Relaxed point defects in SrSn3Se4 (R-3m)

Each is one defect in a periodic cell, named by the atoms that it adds and removes. Nearby atoms may have rearranged, and its site needn't be the most stable one. Unless it was free, the lattice is the bulk crystal's, which may come from another functional.

One Se vacancy (Se27Sn21Sr7, charge +2), relaxed in r2SCAN+rVV10:
55
Lattice="-10.7323 -3.7178 0 -8.5859 7.4356 0 -2.1465 -1.2393 -14.0388" pbc="T T T"
Sr -6.497 -1.324 -14.003
Sr -10.747 -1.193 -14.009
Sr -8.499 2.468 -13.98
Se -12.853 -2.497 -12.199
Se -19.367 1.256 -12.197
Se -14.999 1.27 -12.188
Se -12.867 4.974 -12.208
Se -8.758 -2.585 -12.102
Se -6.222 1.102 -12.106
Se -10.733 1.466 -12.088
Sn -10.734 -3.705 -10.538
Sn -4.318 0.002 -10.471
Sn -10.734 3.712 -10.483
Sn -12.92 0.017 -10.405
Sn -17.135 0.063 -10.405
Sn -14.988 3.66 -10.414
Sn -8.572 0.014 -10.31
Se -12.912 2.442 -8.753
Se -15.043 -1.184 -8.738
Se -10.675 -1.202 -8.734
Se -6.475 -1.186 -8.725
Se -17.11 2.436 -8.747
Se -8.575 2.439 -8.731
Sn -15.036 1.234 -7.066
Sn -12.871 -2.54 -7.046
Sn -8.569 -2.44 -7.041
Sn -10.743 1.19 -7.03
Sn -6.463 1.24 -7.042
Sn -12.801 4.982 -7.001
Sn -8.639 4.988 -7.048
Se -12.863 -0.317 -5.484
Se -14.787 3.901 -5.476
Se -6.718 3.871 -5.491
Se -10.736 -3.721 -5.288
Se -8.604 -0.019 -5.319
Se -4.253 -0.022 -5.298
Se -10.734 3.737 -5.296
Sn -10.737 6.194 -3.659
Sn -10.714 -1.278 -3.645
Sn -6.451 -1.239 -3.627
Sn -12.858 2.532 -3.551
Sn -8.611 2.48 -3.609
Sn -17.246 2.446 -3.54
Sn -4.242 2.4 -3.529
Se -8.587 -2.449 -1.866
Se -10.726 1.288 -1.851
Se -2.286 1.252 -1.866
Se -12.896 4.858 -1.896
Se -8.465 4.961 -1.873
Se -15.009 1.215 -1.848
Se -6.429 1.245 -1.798
Sr -10.752 -3.694 -0.046
Sr -12.845 0.012 0.001
Sr -15.059 3.685 -0.005
Sr -10.709 3.76 -0.018

One Se vacancy (Se27Sn21Sr7, charge -2, atomic moments summing to 1.2 μB), loosely relaxed in r2SCAN+rVV10:
55
Lattice="-10.7323 -3.7178 0 -8.5859 7.4356 0 -2.1465 -1.2393 -14.0388" pbc="T T T"
Sr -12.894 -4.907 -13.99
Sr -14.98 -1.17 -14.033
Sr -10.72 -1.191 -14.015
Sr -6.416 -1.116 -14.035
Sr -17.181 2.546 -14.032
Sr -12.899 2.549 -13.988
Sr -8.607 2.565 -14.007
Se -12.881 -2.391 -12.169
Se -8.503 -2.375 -12.225
Se -19.321 1.327 -12.24
Se -15.028 1.296 -12.188
Se -10.755 1.273 -12.201
Se -6.377 1.361 -12.218
Se -12.907 5.06 -12.176
Sn -10.758 -3.657 -10.379
Sn -17.125 0.023 -10.422
Sn -12.808 -0.009 -10.396
Sn -8.634 -0.007 -10.382
Sn -4.317 0.057 -10.355
Sn -15.026 3.773 -10.425
Sn -10.723 3.878 -10.217
Se -10.682 -1.186 -8.76
Se -15.095 -1.182 -8.739
Se -6.445 -1.178 -8.738
Se -8.636 2.547 -8.696
Se -17.156 2.566 -8.701
Se -12.828 2.562 -8.722
Sn -2.129 -1.013 -8.57
Sn -8.612 -2.56 -6.985
Sn -15.032 1.175 -6.985
Sn -10.725 1.159 -6.987
Sn -6.346 1.212 -6.983
Sn -12.758 4.918 -7.008
Sn -8.686 4.907 -6.986
Se -10.692 -3.706 -5.269
Se -12.914 0.072 -5.271
Se -8.602 0.069 -5.278
Se -4.335 0.065 -5.273
Se -15.119 3.728 -5.259
Se -10.697 3.75 -5.3
Se -6.399 3.754 -5.31
Sn -4.276 2.469 -3.654
Sn -10.714 -1.301 -3.631
Sn -6.346 -1.217 -3.636
Sn -12.952 2.377 -3.605
Sn -17.215 2.56 -3.639
Sn -10.725 6.229 -3.59
Sn -8.587 2.439 -3.536
Se -8.654 -2.427 -1.802
Se -14.973 1.276 -1.781
Se -10.712 1.303 -1.827
Se -6.462 1.321 -1.817
Se -2.111 1.293 -1.832
Se -8.667 5.011 -1.79
Se -12.881 5.082 -1.79

One Se vacancy (Se27Sn21Sr7, charge -3, atomic moments summing to 0.6 μB), loosely relaxed in r2SCAN+rVV10:
55
Lattice="-10.7323 -3.7178 0 -8.5859 7.4356 0 -2.1465 -1.2393 -14.0388" pbc="T T T"
Sr -12.902 -4.917 -13.96
Sr -14.999 -1.182 -14.037
Sr -10.712 -1.218 -14.036
Sr -6.409 -1.112 -14.034
Sr -17.179 2.538 -14.021
Sr -12.902 2.527 -13.988
Sr -8.636 2.562 -14.029
Se -6.459 1.405 -12.265
Se -12.872 -2.375 -12.191
Se -8.493 -2.372 -12.24
Se -10.749 1.224 -12.202
Se -19.324 1.312 -12.237
Se -15.022 1.287 -12.195
Se -12.93 5.011 -12.188
Sn -17.129 -0.008 -10.456
Sn -14.99 3.803 -10.468
Sn -12.792 -0.025 -10.423
Sn -8.634 -0.002 -10.438
Sn -10.74 -3.697 -10.309
Sn -4.282 0.05 -10.277
Sn -10.675 3.943 -10.151
Se -10.675 -1.183 -8.765
Se -15.103 -1.177 -8.733
Se -6.426 -1.206 -8.718
Se -17.176 2.566 -8.693
Se -12.826 2.558 -8.724
Se -8.635 2.55 -8.725
Sn -2.141 -0.987 -8.562
Sn -12.813 4.997 -7.069
Sn -8.657 4.978 -7.063
Sn -8.621 -2.545 -6.983
Sn -15.003 1.181 -6.97
Sn -10.744 1.196 -6.975
Sn -6.336 1.252 -6.96
Se -10.693 -3.682 -5.259
Se -12.895 0.08 -5.281
Se -8.599 0.065 -5.272
Se -4.348 0.054 -5.26
Se -10.736 3.718 -5.264
Se -6.326 3.698 -5.254
Se -15.127 3.706 -5.244
Sn -10.727 -1.295 -3.612
Sn -6.359 -1.193 -3.633
Sn -12.925 2.413 -3.634
Sn -17.207 2.55 -3.633
Sn -8.61 2.464 -3.583
Sn -4.297 2.501 -3.629
Sn -10.72 6.2 -3.596
Se -8.65 -2.469 -1.794
Se -15.006 1.274 -1.773
Se -10.714 1.298 -1.821
Se -6.451 1.301 -1.825
Se -2.077 1.266 -1.814
Se -8.688 5.009 -1.791
Se -12.882 5.069 -1.787

One Sr vacancy (Se28Sn21Sr6, charge -2), relaxed in r2SCAN+rVV10:
55
Lattice="-10.7323 -3.7178 0 -8.5859 7.4356 0 -2.1465 -1.2393 -14.0388" pbc="T T T"
Sr -10.759 -1.292 -14.036
Se -8.562 -2.478 -12.234
Se -15.014 1.247 -12.247
Se -10.74 1.234 -12.229
Se -6.447 1.256 -12.236
Se -12.872 -2.405 -12.121
Se -19.257 1.209 -12.129
Se -12.912 4.934 -12.14
Sn -10.743 -3.731 -10.459
Sn -12.885 -0.065 -10.498
Sn -4.253 0.009 -10.475
Sn -17.242 0.068 -10.501
Sn -14.926 3.754 -10.502
Sn -10.748 3.762 -10.463
Sn -8.574 0.013 -10.448
Se -10.7 -1.224 -8.756
Se -10.748 6.218 -8.777
Se -14.973 -1.28 -8.684
Se -6.452 -1.225 -8.737
Se -17.224 2.44 -8.714
Se -8.585 2.466 -8.74
Se -12.862 2.556 -8.69
Sn -12.924 -2.471 -7.024
Sn -8.593 -2.464 -7.047
Sn -15.047 1.247 -7.038
Sn -10.733 1.238 -7.024
Sn -6.421 1.23 -7.008
Sn -12.874 4.944 -7.001
Sn -8.543 4.954 -7.022
Se -8.604 -0.078 -5.356
Se -6.496 3.76 -5.362
Se -10.719 -3.741 -5.27
Se -12.883 0.013 -5.309
Se -4.242 0.04 -5.335
Se -15.013 3.704 -5.31
Se -10.767 3.705 -5.289
Sn -10.719 -1.281 -3.581
Sn -17.211 2.468 -3.574
Sn -12.894 2.469 -3.599
Sn -8.582 2.544 -3.551
Sn -10.723 6.207 -3.588
Sn -6.542 -1.275 -3.547
Sn -4.225 2.411 -3.544
Se -8.556 -2.453 -1.905
Se -2.207 1.271 -1.917
Se -8.595 4.882 -1.926
Se -15.021 1.223 -1.81
Se -10.725 1.243 -1.818
Se -6.455 1.232 -1.799
Se -12.906 4.953 -1.814
Sr -12.844 -0.049 -0.003
Sr -4.232 0.009 -0.003
Sr -15.087 3.707 -0.006
Sr -10.71 3.771 -0.009
Sr -6.477 3.77 -0.005

One Sn vacancy (Se28Sn20Sr7, charge -2), relaxed in r2SCAN+rVV10:
55
Lattice="-10.7323 -3.7178 0 -8.5859 7.4356 0 -2.1465 -1.2393 -14.0388" pbc="T T T"
Sr -15.018 -1.213 -14.034
Sr -17.188 2.473 -14.031
Se -12.881 4.967 -12.254
Se -12.854 -2.472 -12.242
Se -8.577 -2.458 -12.227
Se -19.34 1.2 -12.237
Se -10.722 1.233 -12.227
Se -6.413 1.207 -12.223
Se -14.999 1.278 -12.213
Sn -10.739 -3.696 -10.445
Sn -17.179 0.019 -10.41
Sn -12.869 -0.001 -10.417
Sn -8.573 0.006 -10.433
Sn -4.295 -0.001 -10.441
Sn -15.001 3.731 -10.421
Sn -10.697 3.724 -10.434
Se -10.741 -1.299 -8.778
Se -6.386 -1.223 -8.76
Se -17.155 2.46 -8.752
Se -8.612 2.523 -8.777
Se -15.004 -1.23 -8.747
Se -12.895 2.486 -8.742
Se -10.729 6.19 -8.748
Sn -12.861 -2.504 -6.968
Sn -15.021 1.245 -7.001
Sn -12.871 4.965 -6.976
Sn -8.603 4.966 -6.969
Sn -8.677 -2.491 -6.939
Sn -6.376 1.171 -6.946
Sn -10.695 1.319 -6.934
Se -10.719 -3.703 -5.325
Se -12.875 -0.027 -5.321
Se -8.59 -0.012 -5.326
Se -4.336 0.002 -5.328
Se -15.009 3.713 -5.321
Se -10.72 3.674 -5.333
Se -6.461 3.73 -5.315
Sn -10.787 -1.303 -3.572
Sn -6.37 -1.261 -3.58
Sn -17.259 2.413 -3.565
Sn -4.211 2.411 -3.564
Sn -8.624 2.546 -3.584
Sn -12.884 2.561 -3.558
Se -6.424 1.206 -1.85
Se -2.149 1.311 -1.854
Se -12.929 4.912 -1.856
Se -8.539 4.915 -1.86
Se -8.604 -2.488 -1.835
Se -15.03 1.24 -1.847
Se -10.732 1.255 -1.839
Sr -4.261 -0.023 -0.067
Sr -10.721 3.746 -0.054
Sr -8.613 7.419 -0.064
Sr -8.582 0.004 -0.02
Sr -6.423 3.686 -0.011

One interstitial Se atom (Se29Sn21Sr7, charge -2), relaxed in r2SCAN+rVV10:
57
Lattice="-10.7323 -3.7178 0 -8.5859 7.4356 0 -2.1465 -1.2393 -14.0388" pbc="T T T"
Sr -6.573 -1.27 -13.993
Sr -10.752 -1.124 -13.976
Sr -8.499 2.422 -13.979
Sr -17.14 2.467 -13.966
Sr -12.928 2.454 -13.957
Sr -15.047 -1.169 -13.914
Se -10.697 6.201 -12.625
Se -8.732 -2.514 -12.148
Se -6.38 1.148 -12.144
Se -10.708 1.374 -12.118
Se -15.015 1.297 -12.026
Se -13.42 4.714 -11.989
Se -12.861 -1.863 -11.937
Se -18.77 0.904 -11.932
Sn -10.975 -3.85 -10.829
Sn -4.074 -0.167 -10.784
Sn -10.667 4.011 -10.827
Sn -16.997 -0.197 -10.288
Sn -8.553 0.014 -10.338
Sn -12.803 0.222 -10.316
Sn -15.21 3.669 -10.321
Se -10.677 -1.098 -8.664
Se -10.805 6.19 -8.659
Se -6.459 -1.127 -8.644
Se -17.267 2.21 -8.558
Se -8.48 2.39 -8.634
Se -14.836 -1.32 -8.482
Se -12.961 2.711 -8.544
Sn -10.731 1.228 -7.097
Sn -6.372 1.203 -7.106
Sn -12.863 5.012 -7.056
Sn -12.843 -2.54 -7
Sn -8.648 -2.531 -7.01
Sn -15.057 1.239 -7.047
Sn -8.572 4.949 -6.976
Se -8.675 -0.166 -5.315
Se -10.643 -3.754 -5.204
Se -12.766 -0.006 -5.216
Se -4.095 0.094 -5.186
Se -15.122 3.67 -5.204
Se -10.861 3.801 -5.156
Se -6.548 3.827 -5.214
Sn -10.745 -1.091 -3.749
Sn -17.036 2.376 -3.711
Sn -10.898 6.101 -3.709
Sn -6.483 -1.254 -3.562
Sn -12.905 2.472 -3.531
Sn -8.6 2.487 -3.544
Sn -4.252 2.469 -3.535
Se -6.475 1.245 -1.854
Se -10.786 1.232 -1.799
Se -15.008 1.26 -1.753
Se -12.874 4.952 -1.795
Se -8.255 -2.237 -1.741
Se -2.505 1.453 -1.685
Se -8.581 4.509 -1.731
Sr -10.738 -3.742 -1.605

One interstitial Sr atom (Se28Sn21Sr8, charge +2), relaxed in r2SCAN+rVV10:
57
Lattice="-10.7323 -3.7178 0 -8.5859 7.4356 0 -2.1465 -1.2393 -14.0388" pbc="T T T"
Sr -10.733 -1.234 -13.999
Sr -8.593 2.503 -13.978
Se -12.886 -2.5 -12.287
Se -8.531 -2.538 -12.288
Se -15.036 1.298 -12.274
Se -12.945 4.953 -12.295
Se -6.431 1.184 -12.232
Se -19.27 1.298 -12.227
Se -10.782 1.274 -12.192
Sn -15.018 3.723 -11.061
Sn -10.759 -3.747 -10.504
Sn -12.847 0.02 -10.484
Sn -4.32 0.01 -10.501
Sn -17.26 0.012 -10.45
Sn -8.508 0.081 -10.439
Sn -10.7 3.625 -10.44
Se -17.458 2.33 -8.892
Se -6.436 -0.922 -8.829
Se -12.61 2.309 -8.85
Se -8.585 2.479 -8.75
Se -15.059 -1.287 -8.689
Se -10.763 -1.175 -8.693
Se -10.69 6.212 -8.698
Sr -15.04 3.695 -7.902
Sn -12.883 -2.492 -7.015
Sn -6.454 1.152 -7
Sn -10.782 1.297 -7.018
Sn -8.487 4.979 -7.028
Sn -9.022 -2.214 -6.84
Sn -15.031 0.721 -6.83
Sn -12.441 5.195 -6.822
Se -10.755 -3.658 -5.291
Se -8.611 -0.056 -5.269
Se -12.94 -0.049 -5.292
Se -4.228 -0.022 -5.292
Se -10.755 3.779 -5.258
Se -6.38 3.726 -5.248
Se -15.015 3.728 -4.971
Sn -6.478 -1.29 -3.593
Sn -17.127 2.46 -3.607
Sn -12.887 2.506 -3.602
Sn -10.722 -1.274 -3.474
Sn -4.305 2.502 -3.477
Sn -10.744 6.172 -3.485
Sn -8.591 2.468 -3.394
Se -8.627 -2.439 -1.858
Se -15.046 1.179 -1.861
Se -2.137 1.244 -1.854
Se -12.851 4.955 -1.886
Se -10.66 1.21 -1.818
Se -6.514 1.338 -1.808
Se -8.605 4.907 -1.833
Sr -4.32 0.032 -0.091
Sr -15.042 3.696 -0.112
Sr -10.725 3.697 -0.053
Sr -12.872 -0.011 0
Sr -8.58 7.424 -0.013

One interstitial Sn atom (Se28Sn22Sr7, charge +2), loosely relaxed in r2SCAN+rVV10:
57
Lattice="-10.7323 -3.7178 0 -8.5859 7.4356 0 -2.1465 -1.2393 -14.0388" pbc="T T T"
Sr -10.715 -1.246 -13.99
Sr -8.593 2.499 -13.997
Se -12.898 -2.508 -12.301
Se -8.532 -2.555 -12.219
Se -6.428 1.206 -12.236
Se -19.25 1.288 -12.247
Se -15.018 1.286 -12.191
Se -10.757 1.275 -12.209
Se -12.936 4.982 -12.221
Sn -14.999 3.74 -10.877
Sn -10.734 -3.735 -10.524
Sn -17.256 0.04 -10.459
Sn -12.825 0.008 -10.49
Sn -8.513 0.086 -10.456
Sn -4.316 0.062 -10.507
Sn -10.694 3.63 -10.45
Se -6.432 -0.923 -8.861
Se -12.624 2.302 -8.866
Se -17.462 2.352 -8.839
Se -10.733 -1.262 -8.707
Se -14.994 -1.219 -8.709
Se -8.585 2.466 -8.746
Se -10.719 6.167 -8.7
Sn -15.039 3.747 -7.753
Sn -12.876 -2.483 -7.029
Sn -6.464 1.179 -7.019
Sn -10.764 1.287 -7.049
Sn -8.534 4.978 -7.045
Sn -8.966 -2.265 -6.871
Sn -15.036 0.824 -6.878
Sn -12.522 5.175 -6.899
Se -10.718 -3.672 -5.311
Se -8.555 -0.085 -5.303
Se -4.278 -0.067 -5.312
Se -12.948 -0.01 -5.322
Se -10.856 3.728 -5.296
Se -6.376 3.755 -5.289
Se -15.031 3.717 -4.934
Sn -6.478 -1.256 -3.588
Sn -17.165 2.437 -3.59
Sn -12.873 2.48 -3.592
Sn -10.696 -1.274 -3.478
Sn -4.298 2.509 -3.523
Sn -10.782 6.168 -3.513
Sn -8.595 2.484 -3.411
Se -15.057 1.159 -1.861
Se -2.143 1.231 -1.874
Se -12.819 4.964 -1.869
Se -8.642 -2.452 -1.845
Se -10.632 1.226 -1.812
Se -6.518 1.338 -1.826
Se -8.641 4.89 -1.836
Sr -4.324 0.025 -0.061
Sr -15.01 3.703 -0.098
Sr -12.867 -0.002 -0.01
Sr -10.739 3.71 -0.001
Sr -8.595 7.414 -0.008

Se in place of one Sr atom (Se29Sn21Sr6, charge -2), relaxed in r2SCAN+rVV10:
56
Lattice="-10.7323 -3.7178 0 -8.5859 7.4356 0 -2.1465 -1.2393 -14.0388" pbc="T T T"
Sr -14.923 -1.342 -14.036
Sr -10.711 -1.234 -14.017
Se -3.423 -1.657 -13.721
Se -15.018 1.271 -12.27
Se -6.449 1.286 -12.255
Se -8.514 -2.513 -12.209
Se -10.722 1.306 -12.229
Se -12.791 -2.306 -12.076
Se -19.221 1.209 -12.127
Se -13.017 4.776 -11.76
Sn -10.792 -3.747 -10.48
Sn -17.247 0.016 -10.538
Sn -12.828 -0.037 -10.492
Sn -8.539 0.011 -10.428
Sn -4.251 0.038 -10.393
Sn -15.219 3.527 -10.411
Sn -10.69 3.67 -10.379
Se -17.224 2.446 -8.76
Se -14.934 -1.301 -8.695
Se -10.681 -1.191 -8.749
Se -6.436 -1.171 -8.747
Se -8.528 2.435 -8.71
Se -10.746 6.249 -8.745
Se -12.815 2.542 -8.649
Sn -12.916 -2.49 -7.038
Sn -8.592 -2.461 -7.003
Sn -15.02 1.221 -6.993
Sn -10.742 1.214 -7.044
Sn -6.418 1.15 -7.029
Sn -12.852 4.911 -6.999
Sn -8.55 4.934 -6.964
Se -8.542 -0.121 -5.415
Se -6.49 3.817 -5.375
Se -10.678 -3.737 -5.276
Se -4.206 0.024 -5.324
Se -12.904 0.066 -5.344
Se -14.982 3.694 -5.312
Se -10.723 3.775 -5.325
Sn -4.223 2.467 -3.668
Sn -10.7 -1.24 -3.565
Sn -17.192 2.436 -3.598
Sn -12.903 2.484 -3.555
Sn -8.547 2.457 -3.556
Sn -10.71 6.2 -3.604
Sn -6.549 -1.276 -3.536
Se -2.232 1.404 -2.123
Se -8.496 4.754 -2.081
Se -8.59 -2.4 -1.889
Se -14.947 1.228 -1.817
Se -6.432 1.249 -1.822
Se -10.692 1.3 -1.785
Se -12.927 4.961 -1.847
Sr -4.201 0.028 -0.013
Sr -15.092 3.714 -0.036
Sr -6.451 3.793 -0.031
Sr -10.651 3.942 -0.015

Se in place of one Sr atom (Se29Sn21Sr6, charge -4), relaxed in r2SCAN+rVV10:
56
Lattice="-10.7323 -3.7178 0 -8.5859 7.4356 0 -2.1465 -1.2393 -14.0388" pbc="T T T"
Sr -10.711 -1.261 -14.014
Sr -14.98 -1.177 -14.026
Sr -17.219 2.511 -14.001
Sr -12.727 2.734 -14.037
Se -6.413 1.24 -12.279
Se -8.513 -2.444 -12.211
Se -19.244 1.15 -12.157
Se -14.966 1.321 -12.237
Se -10.725 1.254 -12.219
Se -12.887 -2.319 -12.123
Se -13.134 4.825 -11.766
Sn -12.864 -0.085 -10.503
Sn -17.298 0.062 -10.505
Sn -10.749 -3.714 -10.44
Sn -8.555 -0.02 -10.432
Sn -4.309 -0.024 -10.413
Sn -10.744 3.756 -10.403
Sn -15.032 3.667 -10.317
Se -10.676 -1.295 -8.822
Se -8.631 2.493 -8.751
Se -10.808 6.258 -8.803
Se -14.947 -1.284 -8.663
Se -6.434 -1.182 -8.669
Se -17.416 2.326 -8.744
Se -12.833 2.592 -8.616
Sn -15.051 1.254 -7.05
Sn -12.952 -2.481 -6.976
Sn -8.667 -2.549 -6.99
Sn -6.333 1.165 -7.004
Sn -10.726 1.296 -6.993
Sn -8.629 4.951 -7.028
Sn -12.825 4.918 -6.903
Se -8.612 -0.272 -5.455
Se -6.585 3.889 -5.498
Se -12.958 0.068 -5.372
Se -4.287 0.131 -5.334
Se -10.753 3.557 -5.263
Se -14.972 3.659 -5.294
Se -10.697 -3.684 -5.208
Sn -8.49 2.276 -3.701
Sn -4.401 2.587 -3.725
Sn -10.688 -1.24 -3.571
Sn -17.177 2.422 -3.585
Sn -12.857 2.491 -3.554
Sn -6.472 -1.292 -3.461
Sn -10.356 6.445 -2.899
Se -13.205 -2 -2.17
Se -8.371 4.412 -2.185
Se -8.533 -2.403 -1.901
Se -6.381 1.123 -1.792
Se -15.053 1.309 -1.782
Se -10.658 1.305 -1.787
Se -12.928 4.938 -1.804
Se -9.497 6.893 -0.452
Sr -3.989 0.016 -0.004
Sr -6.413 3.696 -0.006

Se in place of one Sn atom (Se29Sn20Sr7, charge +2), loosely relaxed in r2SCAN+rVV10:
56
Lattice="-10.7323 -3.7178 0 -8.5859 7.4356 0 -2.1465 -1.2393 -14.0388" pbc="T T T"
Sr -10.701 -1.332 -14.02
Sr -12.836 2.383 -13.994
Se -8.471 -2.557 -12.273
Se -12.928 -2.585 -12.159
Se -19.232 1.163 -12.212
Se -15.012 1.226 -12.151
Se -6.416 1.188 -12.154
Se -12.784 4.891 -12.161
Se -10.605 1.145 -12.121
Sn -10.739 -3.662 -10.455
Sn -8.578 0.105 -10.501
Sn -4.215 0.069 -10.457
Sn -15.052 3.67 -10.519
Sn -17.218 0.066 -10.434
Sn -10.775 3.831 -10.387
Sn -12.898 0.089 -10.315
Se -8.566 2.388 -8.775
Se -10.547 6.269 -8.786
Se -14.934 -1.282 -8.717
Se -10.767 -1.307 -8.698
Se -17.124 2.447 -8.71
Se -12.849 2.474 -8.722
Se -6.464 -1.249 -8.553
Sn -12.869 -2.362 -7.064
Se -4.634 -1.798 -7.099
Sn -8.616 5.088 -7.052
Sn -8.657 -2.421 -6.96
Sn -10.821 1.348 -7.025
Sn -15.034 1.358 -7.026
Sn -6.562 1.417 -7.004
Se -4.325 -0.102 -5.47
Se -10.708 -3.791 -5.337
Se -12.87 -0.055 -5.316
Se -8.554 -0.056 -5.316
Se -15.163 3.656 -5.257
Se -10.732 3.682 -5.308
Se -6.407 3.678 -5.284
Sn -17.17 2.564 -3.696
Sn -12.852 2.579 -3.69
Sn -10.823 -1.163 -3.571
Sn -6.538 -1.187 -3.587
Sn -8.66 2.522 -3.621
Sn -4.359 2.57 -3.579
Sn -10.692 6.1 -3.531
Se -8.504 -2.545 -1.897
Se -15.016 1.064 -1.911
Se -2.069 1.162 -1.854
Se -12.792 4.852 -1.865
Se -8.658 4.866 -1.854
Se -6.425 1.148 -1.843
Se -10.747 1.159 -1.845
Sr -12.874 -0.064 -0.001
Sr -4.219 -0.056 -0.022
Sr -14.971 3.628 -0.049
Sr -6.425 3.644 -0.026
Sr -8.525 7.358 -0.02

Se in place of one Sn atom (Se29Sn20Sr7, charge +1, atomic moments summing to 0.7 μB), relaxed in r2SCAN+rVV10:
56
Lattice="-10.7323 -3.7178 0 -8.5859 7.4356 0 -2.1465 -1.2393 -14.0388" pbc="T T T"
Sr -15.004 -1.3 -14.03
Sr -10.694 -1.327 -14.028
Sr -12.85 2.398 -13.996
Sr -10.692 6.131 -14.036
Se -8.473 -2.533 -12.276
Se -12.893 -2.555 -12.177
Se -19.257 1.163 -12.22
Se -15.013 1.226 -12.16
Se -6.413 1.185 -12.177
Se -12.818 4.891 -12.177
Se -10.62 1.136 -12.141
Sn -10.707 -3.677 -10.457
Sn -8.599 0.091 -10.493
Sn -4.21 0.075 -10.458
Sn -15.029 3.68 -10.505
Sn -17.202 0.05 -10.442
Sn -10.755 3.828 -10.396
Sn -12.883 0.09 -10.329
Se -8.582 2.4 -8.776
Se -10.505 6.24 -8.835
Se -14.974 -1.275 -8.723
Se -10.742 -1.279 -8.708
Se -17.132 2.435 -8.723
Se -12.859 2.473 -8.723
Se -6.433 -1.224 -8.597
Sn -12.867 -2.385 -7.069
Se -4.622 -1.794 -7.098
Sn -8.618 5.07 -7.053
Sn -8.626 -2.436 -6.958
Sn -15.026 1.35 -7.022
Sn -10.815 1.343 -7.025
Sn -6.561 1.408 -7.001
Se -4.367 -0.079 -5.433
Se -10.714 -3.786 -5.324
Se -12.867 -0.055 -5.314
Se -8.572 -0.05 -5.314
Se -10.731 3.69 -5.312
Se -6.395 3.677 -5.281
Se -15.159 3.63 -5.236
Sn -17.167 2.54 -3.671
Sn -12.859 2.566 -3.683
Sn -10.8 -1.198 -3.574
Sn -6.528 -1.223 -3.597
Sn -8.66 2.51 -3.63
Sn -4.354 2.562 -3.584
Sn -10.687 6.098 -3.551
Se -8.547 -2.546 -1.857
Se -15.006 1.072 -1.884
Se -12.821 4.86 -1.851
Se -10.732 1.175 -1.833
Se -6.423 1.171 -1.837
Se -2.083 1.182 -1.835
Se -8.669 4.881 -1.839
Sr -4.231 -0.054 -0.028
Sr -14.994 3.648 -0.034
Sr -6.431 3.65 -0.018

Sr in place of one Se atom (Se27Sn21Sr8, charge +2), loosely relaxed in r2SCAN+rVV10:
56
Lattice="-10.7323 -3.7178 0 -8.5859 7.4356 0 -2.1465 -1.2393 -14.0388" pbc="T T T"
Sr -10.741 -1.292 -14.01
Sr -14.98 -1.229 -14.032
Sr -12.926 2.492 -14.037
Sr -8.657 2.538 -14.032
Se -12.856 4.976 -12.269
Se -12.892 -2.508 -12.231
Se -8.482 -2.505 -12.194
Se -10.795 1.196 -12.189
Se -19.321 1.296 -12.235
Se -6.476 1.355 -12.205
Se -15.026 1.239 -12.135
Sn -12.99 -0.193 -10.405
Sn -17.272 0.248 -10.413
Sn -14.76 3.704 -10.425
Sn -10.138 -3.421 -10.34
Sn -8.588 -0.005 -10.257
Sn -4.847 0.389 -10.346
Sn -10.757 3.044 -10.299
Sr -10.762 6.21 -10.292
Se -15.192 -1.166 -8.727
Se -10.619 -1.211 -8.69
Se -6.499 -1.134 -8.694
Se -12.829 2.293 -8.724
Se -8.622 2.363 -8.697
Se -17.034 2.607 -8.725
Sn -12.894 -2.889 -7.068
Sn -12.505 5.117 -7.027
Sn -8.895 5.149 -7.003
Sn -8.556 -2.446 -6.891
Sn -15.026 1.202 -6.856
Sn -10.696 1.189 -6.884
Sn -6.463 1.21 -6.888
Se -10.81 -3.743 -5.368
Se -4.222 -0.05 -5.384
Se -12.922 0.024 -5.255
Se -8.585 -0.008 -5.258
Se -15.034 3.684 -5.258
Se -10.724 3.805 -5.341
Se -6.405 3.759 -5.297
Sn -17.115 2.446 -3.645
Sn -12.933 2.411 -3.633
Sn -4.332 2.52 -3.608
Sn -6.447 -1.349 -3.529
Sn -10.79 -1.193 -3.534
Sn -8.523 2.465 -3.493
Sn -10.752 6.181 -3.477
Se -8.534 -2.451 -1.885
Se -15.033 1.201 -1.894
Se -10.707 1.209 -1.865
Se -2.142 1.268 -1.868
Se -8.637 4.914 -1.866
Se -6.501 1.274 -1.807
Se -12.908 5.016 -1.834
Sr -10.717 -3.713 -0.097
Sr -4.255 0.06 -0.003
Sr -15.017 3.69 -0.01

Sr in place of one Se atom (Se27Sn21Sr8, charge +4), loosely relaxed in r2SCAN+rVV10:
56
Lattice="-10.7323 -3.7178 0 -8.5859 7.4356 0 -2.1465 -1.2393 -14.0388" pbc="T T T"
Sr -10.739 -1.283 -14.029
Sr -14.988 -1.206 -14.029
Sr -6.422 -1.249 -14.029
Sr -17.201 2.429 -14.028
Sr -12.858 2.5 -14.031
Sr -8.62 2.514 -14.024
Se -12.881 -2.513 -12.212
Se -8.522 -2.513 -12.159
Se -19.372 1.28 -12.22
Se -15.01 1.26 -12.151
Se -6.445 1.306 -12.177
Se -12.844 4.979 -12.245
Se -10.772 1.2 -12.149
Sn -14.766 3.685 -10.45
Sn -13.009 -0.169 -10.445
Sn -17.269 0.238 -10.44
Sn -10.15 -3.448 -10.338
Sn -8.586 0.003 -10.282
Sn -4.853 0.398 -10.308
Sn -10.74 3.056 -10.311
Sr -10.764 6.188 -10.211
Se -10.608 -1.208 -8.688
Se -15.186 -1.141 -8.711
Se -6.528 -1.135 -8.676
Se -12.856 2.31 -8.705
Se -8.6 2.366 -8.691
Se -17.029 2.563 -8.708
Sn -12.898 -2.616 -6.975
Sn -15.022 1.237 -6.968
Sn -8.69 5.072 -6.979
Sn -8.556 -2.413 -6.917
Sn -10.699 1.18 -6.906
Sn -6.491 1.224 -6.907
Sn -12.715 4.973 -6.935
Se -12.899 -0.346 -5.498
Se -14.726 3.863 -5.466
Se -6.735 3.918 -5.518
Se -10.781 -3.714 -5.317
Se -8.595 -0.013 -5.264
Se -4.263 -0.045 -5.311
Se -10.721 3.764 -5.294
Sn -10.719 -1.234 -3.585
Sn -6.442 -1.247 -3.563
Sn -10.742 6.197 -3.604
Sn -17.223 2.429 -3.534
Sn -4.273 2.428 -3.519
Sn -12.857 2.539 -3.513
Sn -8.575 2.451 -3.541
Se -8.566 -2.484 -1.893
Se -15.035 1.215 -1.875
Se -2.269 1.306 -1.903
Se -12.892 4.871 -1.882
Se -8.522 4.977 -1.92
Se -6.44 1.237 -1.811
Se -10.703 1.257 -1.85
Sr -10.757 -3.693 -0.109
